Relaxed structures from a DFT study of H2S adsorbed on a free monolayer of MoS2, with one top S in 16 missing

They can include metastable forms and reference structures, such as a clean host or a free molecule. Learned potentials proposed many of the starting structures, and made any amorphous part.

A slab (H2Mo16S32), relaxed in r2SCAN+rVV10 with the first atom held:
50
Lattice="12.6927 0 0 -6.3464 10.9922 0 0 0 20" pbc="T T F"
S 1.587 0.916 5.052
S -3.15 9.13 5.044
S 3.157 9.131 5.047
S 4.765 0.895 5.061
S 7.935 0.895 5.062
S 11.112 0.914 5.054
S 0.003 3.643 5.071
S 3.178 3.651 5.068
S 6.349 3.65 5.075
S 9.521 3.651 5.068
S -1.585 6.39 5.071
S 1.592 6.39 5.072
S 4.774 6.395 5.089
S 7.925 6.395 5.089
S 0.004 9.138 5.065
S 6.348 9.117 5.115
Mo 0.003 1.809 6.623
Mo 3.177 1.815 6.614
Mo 6.349 1.81 6.62
Mo 9.521 1.815 6.615
Mo -1.582 4.559 6.626
Mo 1.589 4.559 6.626
Mo 4.757 4.558 6.633
Mo 7.941 4.558 6.633
Mo -3.168 7.311 6.626
Mo 0.003 7.308 6.624
Mo 3.174 7.311 6.627
Mo -4.711 10.05 6.579
Mo 4.717 10.049 6.585
Mo -1.582 10.054 6.62
Mo 1.588 10.053 6.621
Mo 6.348 7.295 6.69
S 1.6 0.879 8.16
S 4.762 0.897 8.171
S 7.937 0.897 8.171
S 11.098 0.882 8.161
S 0.003 3.638 8.181
S 3.17 3.635 8.181
S 6.35 3.635 8.182
S 9.529 3.635 8.182
S -1.581 6.393 8.181
S 1.587 6.393 8.181
S 4.741 6.369 8.202
S 7.958 6.37 8.202
S -3.179 9.145 8.17
S 0.002 9.141 8.175
S 3.182 9.144 8.173
S 6.347 9.092 8.325
H 5.374 8.908 9.301
H 7.323 8.936 9.303

A slab (H2Mo16S32), relaxed in r2SCAN+rVV10 with the first atom held:
50
Lattice="12.6927 0 0 -6.3464 10.9922 0 0 0 20" pbc="T T F"
S 1.587 0.916 5.052
S 6.331 9.175 5.004
S 4.748 0.933 5.104
S 7.914 0.933 5.105
S 11.075 0.915 5.054
S -0.015 3.677 5.08
S 3.168 3.675 5.093
S 6.331 3.675 5.104
S 9.495 3.674 5.094
S -1.604 6.429 5.08
S 1.574 6.429 5.081
S 4.768 6.422 5.054
S 7.895 6.422 5.054
S -3.195 9.197 5.055
S -0.016 9.187 5.095
S 3.164 9.198 5.056
Mo -0.015 1.815 6.61
Mo 3.152 1.837 6.647
Mo 9.51 1.836 6.648
Mo -1.606 4.593 6.637
Mo 1.576 4.593 6.637
Mo 4.752 4.606 6.648
Mo 7.911 4.605 6.647
Mo -0.015 7.349 6.637
Mo -3.217 7.359 6.611
Mo 3.186 7.359 6.611
Mo 6.332 7.397 6.571
Mo -4.822 10.066 6.569
Mo -1.614 10.092 6.649
Mo 1.583 10.093 6.649
Mo 4.793 10.065 6.571
Mo 6.331 1.847 6.664
S 1.526 0.861 8.164
S 4.733 0.926 8.212
S 7.929 0.926 8.213
S 11.137 0.86 8.166
S -0.015 3.657 8.176
S 3.155 3.681 8.2
S 6.331 3.692 8.212
S 9.508 3.681 8.2
S -1.622 6.439 8.176
S 1.591 6.438 8.177
S 4.785 6.503 8.166
S 7.878 6.502 8.166
S -3.276 9.172 8.165
S -0.016 9.171 8.201
S 3.244 9.172 8.165
H 6.431 9.201 9.502
S 6.378 9.134 10.845
H 5.036 9.173 10.829

A slab (H2Mo16S32), relaxed in r2SCAN+rVV10 with the first atom held:
50
Lattice="12.6927 0 0 -6.3464 10.9922 0 0 0 20" pbc="T T F"
S 1.587 0.916 5.052
S 6.331 9.176 5.003
S 4.748 0.933 5.104
S 7.913 0.933 5.104
S 11.075 0.915 5.053
S -0.015 3.677 5.079
S 3.167 3.674 5.093
S 6.33 3.675 5.103
S 9.495 3.674 5.093
S -1.604 6.429 5.08
S 1.573 6.429 5.08
S 4.767 6.422 5.053
S 7.895 6.422 5.052
S -3.195 9.198 5.054
S -0.016 9.187 5.094
S 3.164 9.198 5.055
Mo -0.016 1.815 6.61
Mo 3.152 1.837 6.646
Mo 9.51 1.837 6.646
Mo -1.607 4.593 6.636
Mo 1.576 4.593 6.636
Mo 4.751 4.606 6.647
Mo 7.911 4.606 6.646
Mo -0.016 7.349 6.637
Mo -3.217 7.359 6.61
Mo 3.186 7.359 6.61
Mo 6.332 7.397 6.57
Mo -4.822 10.066 6.568
Mo -1.615 10.092 6.648
Mo 1.583 10.093 6.648
Mo 4.792 10.066 6.57
Mo 6.331 1.847 6.663
S 1.525 0.86 8.164
S 4.733 0.926 8.212
S 7.929 0.926 8.211
S 11.137 0.86 8.165
S -0.016 3.657 8.175
S 3.154 3.682 8.2
S 6.331 3.692 8.211
S 9.508 3.682 8.199
S -1.623 6.439 8.175
S 1.591 6.439 8.176
S 4.785 6.503 8.165
S 7.878 6.502 8.164
S -3.276 9.172 8.165
S -0.016 9.171 8.201
S 3.244 9.172 8.164
H 6.399 9.193 9.497
S 6.391 9.151 10.842
H 5.054 9.036 10.869

A slab (H2Mo16S32), relaxed in r2SCAN+rVV10 with the first atom held:
50
Lattice="12.6927 0 0 -6.3464 10.9922 0 0 0 20" pbc="T T F"
S 1.587 0.916 5.052
S 6.332 9.178 5.001
S 4.748 0.936 5.102
S 7.913 0.936 5.102
S 11.075 0.917 5.053
S -0.015 3.68 5.078
S 3.167 3.677 5.091
S 6.331 3.678 5.102
S 9.494 3.677 5.092
S -1.604 6.432 5.078
S 1.573 6.432 5.078
S 4.766 6.425 5.052
S 7.896 6.425 5.053
S -3.195 9.201 5.052
S -0.015 9.19 5.092
S 3.164 9.201 5.052
Mo -0.014 1.819 6.608
Mo 3.152 1.839 6.644
Mo 9.508 1.84 6.646
Mo -1.607 4.596 6.635
Mo 1.576 4.596 6.634
Mo 4.751 4.608 6.645
Mo 7.911 4.608 6.646
Mo -3.216 7.364 6.609
Mo -0.015 7.352 6.634
Mo 3.184 7.363 6.608
Mo 6.33 7.402 6.568
Mo -4.822 10.067 6.57
Mo -1.614 10.095 6.645
Mo 1.584 10.095 6.646
Mo 4.792 10.065 6.568
Mo 6.331 1.85 6.661
S 1.527 0.862 8.163
S 4.733 0.928 8.21
S 7.928 0.928 8.21
S 11.136 0.863 8.161
S -0.015 3.66 8.174
S 3.154 3.684 8.198
S 6.33 3.695 8.21
S 9.508 3.685 8.198
S -1.621 6.442 8.174
S 1.59 6.442 8.174
S 4.782 6.506 8.162
S 7.878 6.507 8.163
S -3.274 9.177 8.164
S -0.016 9.174 8.198
S 3.245 9.174 8.164
H 6.331 8.344 10.011
H 5.715 10.146 10.314
S 6.578 9.309 10.911
